Relaxed crystal structures

Pb3O5 (Cmce), relaxed in r2SCAN:
{"group": "Cmce", "cell": {"a": 7.918, "b": 22.61, "c": 10.901}, "sites": [["Pb", "4a", 0, 0, 0], ["Pb", "4b", 0.5, 0, 0], ["Pb", "8e", 0.25, 0.0806, 0.25], ["Pb", "8e", 0.25, 0.2626, 0.25], ["Pb", "8e", 0.25, 0.4202, 0.25], ["Pb", "8f", 0, 0.1651, 0.0007], ["Pb", "8f", 0, 0.1739, 0.5072], ["O", "8f", 0, 0.0756, 0.1054], ["O", "8f", 0, 0.0754, 0.8361], ["O", "8f", 0, 0.0883, 0.4254], ["O", "8f", 0, 0.2434, 0.6692], ["O", "16g", 0.2029, 0.2015, 0.3931], ["O", "16g", 0.2153, 0.0085, 0.6233], ["O", "16g", 0.2236, 0.1547, 0.6255]]}

Pb2PtO6 (Pnnm), relaxed in r2SCAN:
{"group": "Pnnm", "cell": {"a": 4.942, "b": 5.628, "c": 8.975}, "sites": [["Pb", "4e", 0, 0, 0.1898], ["Pt", "2c", 0, 0.5, 0], ["O", "4g", 0.1984, 0.1938, 0], ["O", "8h", 0.2189, 0.6605, 0.1568]]}

Pb2PtO6 (P42/mnm), relaxed in r2SCAN:
{"group": "P4_2/mnm", "cell": {"a": 4.841, "c": 9.974}, "sites": [["Pt", "2a", 0, 0, 0], ["Pb", "4e", 0, 0, 0.3345], ["O", "4f", 0.2936, 0.2936, 0], ["O", "8j", 0.3168, 0.3168, 0.3437]]}

Pb3UO6 (Pnma), relaxed in r2SCAN:
{"group": "Pnma", "cell": {"a": 13.762, "b": 8.231, "c": 12.447}, "sites": [["Pb", "4c", 0.0028, 0.25, 0.0145], ["Pb", "4c", 0.0341, 0.25, 0.5259], ["Pb", "4c", 0.1794, 0.25, 0.7624], ["Pb", "4c", 0.3515, 0.25, 0.2314], ["Pb", "8d", 0.2315, 0.5304, 0.0059], ["U", "8d", 0.0869, 0.5022, 0.2598], ["O", "4c", 0.0391, 0.25, 0.2258], ["O", "4c", 0.2007, 0.25, 0.5851], ["O", "4c", 0.3466, 0.25, 0.415], ["O", "4c", 0.3691, 0.25, 0.7913], ["O", "8d", 0.0519, 0.0582, 0.7059], ["O", "8d", 0.0685, 0.5515, 0.0986], ["O", "8d", 0.1101, 0.0543, 0.4186], ["O", "8d", 0.2295, 0.0385, 0.2258]]}

K2PbO3 (P63/mcm), relaxed in r2SCAN:
{"group": "P6_3/mcm", "cell": {"a": 6.014, "c": 12.405}, "sites": [["K", "2b", 0, 0, 0], ["K", "6g", 0.3113, 0, 0.25], ["Pb", "4d", "1/3", "2/3", 0], ["O", "12k", 0.3867, 0, 0.6001]]}

K2PbO3 (Cmc21), relaxed in r2SCAN:
{"group": "Cmc2_1", "cell": {"a": 10.635, "b": 6.965, "c": 6.007}, "sites": [["K", "8b", 0.3372, 0.1381, 0.26], ["Pb", "4a", 0, 0.0993, 0.2922], ["O", "8b", 0.1331, 0.0344, 0.0271], ["O", "4a", 0, 0.3749, 0.4018]]}

Pb3TiO5 (Pnma), relaxed in r2SCAN:
{"group": "Pnma", "cell": {"a": 6.211, "b": 7.637, "c": 13.478}, "sites": [["Ti", "4a", 0, 0, 0], ["Pb", "4c", 0.5812, 0.25, 0.9671], ["Pb", "4c", 0.9496, 0.25, 0.1765], ["Pb", "4c", 1.0929, 0.25, 0.8239], ["O", "4c", 0.0976, 0.25, 0.0087], ["O", "8d", 0.1516, 0.9425, 0.1222], ["O", "8d", 0.7501, 0.0635, 0.0813]]}
